Computed properties of CdAu5Al (P4/mmm)

CdAu5Al was modelled from MgAu5Al (P4/mmm; itself a constructed crystal) by replacing Mg by Cd.

Method
r2SCAN: meta-GGA DFT (our DFT code), gave the structure
PBEsol: plane-wave DFT (our DFT code), relaxed for itself

Computing times, on virtual CPUs of a shared AMD EPYC server
Method | k-points | One run
r2SCAN (our DFT code) | 9×9×6 | 59 s on 1 CPU
PBEsol (our DFT code) | 9×9×6 | 36 s on 1 CPU
r2SCAN+SOC (our DFT code) | 9×9×6 | 98 s on 4 CPUs
OFR2 (VASP) | 9×9×6 | not given
HSE06 (our DFT code) | 7×7×5 | 43 s on 6 CPUs
One run is the wall time to compute the 7-atom cell from scratch, at fixed geometry with those k-points, plus any analysis of its bands, orbitals and charges, which differs between methods.

The resistivity is only the part that phonons cause in a perfect, ordered crystal, by the Boltzmann equation with harmonic phonons and no thermal expansion. In tests, half of 74 compounds measured 1.1 to 2 times r2SCAN's value, or 1.2 to 2.1 times PBEsol's, in part from their defects. A quarter measured more, carbides often several times as much, and a few about a third less than was computed. Spin-orbit coupling is left out, and can matter with Au: in tests with Ta, W, Re, Ir and Pt, leaving it out put the resistivity 4 to 36% low. The mean over directions is the inverse of the mean conductivity, and is near a polycrystal's value.

Properties
Property | Method and value
Formation energy (eV/atom) | r2SCAN gives −0.235, PBEsol gives −0.219
Volume per atom (Å³) | r2SCAN gives 18.19, PBEsol gives 17.74
Resistivity from phonons at 300 K (mean over directions), in μΩ cm | r2SCAN gives 9.14, PBEsol gives 8.70
Bulk modulus (GPa) | PBEsol gives 135

It has no band gap in r2SCAN. It has none in HSE06 either.

Stability
At 0 K, r2SCAN finds no imaginary vibration in a supercell of 126 atoms.

Structure
data_CdAu5Al
_symmetry_space_group_name_H-M 'P4/mmm'
_symmetry_Int_Tables_number 123
_cell_length_a 4.258
_cell_length_b 4.258
_cell_length_c 7.022
_cell_angle_alpha 90
_cell_angle_beta 90
_cell_angle_gamma 90
loop_
_atom_site_label
_atom_site_fract_x
_atom_site_fract_y
_atom_site_fract_z
Cd1 0 0 0
Al1 0.5 0.5 0.5
Au1 0.5 0.5 0
Au2 0 0.5 0.2894